Relaxed point defects in TaWZr2C4 (R-3m)

Each is one defect in a periodic cell, named by the atoms that it adds and removes. Nearby atoms may have rearranged, and its site needn't be the most stable one. Unless it was free, the lattice is the bulk crystal's, which may come from another functional.

One interstitial H atom (C28HTa7W7Zr14), relaxed in r2SCAN with the lattice free:
57
Lattice="-8.0443 -2.8078 0.0043 6.4208 -5.5732 -0.008 -6.4529 -7.453 10.5391" pbc="T T T"
Ta 3.209 -5.581 -0.005
C 1.598 -6.515 1.241
C -3.223 -3.74 1.243
C 0.001 -3.725 1.235
C -4.821 -6.532 1.253
C -1.619 -6.529 1.259
C 4.811 -6.503 1.251
C -6.436 -3.741 1.254
Zr 0 -7.464 2.623
Zr 3.192 -7.457 2.607
Zr -8.031 -4.676 2.638
Zr -1.612 -4.634 2.62
Zr -6.434 -7.469 2.67
Zr -3.208 -7.459 2.727
Zr -4.826 -4.682 2.653
C 1.583 -8.372 4.039
C -9.672 -5.643 4.026
C -6.442 -5.581 4
C 0.022 -5.562 4.02
C -4.823 -8.419 4.075
C -1.61 -8.39 4.087
C -3.214 -5.607 4.082
W -3.377 -9.576 5.207
W -6.42 -9.354 5.244
W 0.016 -9.374 5.218
W -1.427 -6.275 5.227
W -3.281 -3.779 5.241
W -7.972 -6.463 5.275
W -4.966 -6.431 5.306
H -2.541 -7.846 5.717
C -8.078 -10.222 6.443
C -1.643 -10.231 6.449
C -4.864 -10.271 6.483
C 1.576 -10.24 6.491
C -6.446 -7.466 6.475
C -9.649 -7.437 6.472
C -3.291 -7.414 6.459
Zr -6.464 -11.178 7.841
Zr -3.249 -11.19 7.868
Zr -0.03 -11.154 7.875
Zr -11.284 -8.387 7.891
Zr -8.045 -8.375 7.879
Zr -4.865 -8.377 7.887
Zr -1.627 -8.387 7.866
C -8.078 -12.107 9.263
C -4.853 -12.103 9.271
C -1.636 -12.098 9.271
C -12.884 -9.329 9.267
C -9.666 -9.326 9.258
C -6.455 -9.322 9.267
C -3.239 -9.31 9.256
Ta -9.677 -13.054 10.533
Ta -6.458 -13.04 10.523
Ta -0.037 -13.021 10.522
Ta -11.274 -10.264 10.532
Ta -4.85 -10.25 10.522
Ta -8.057 -10.248 10.514
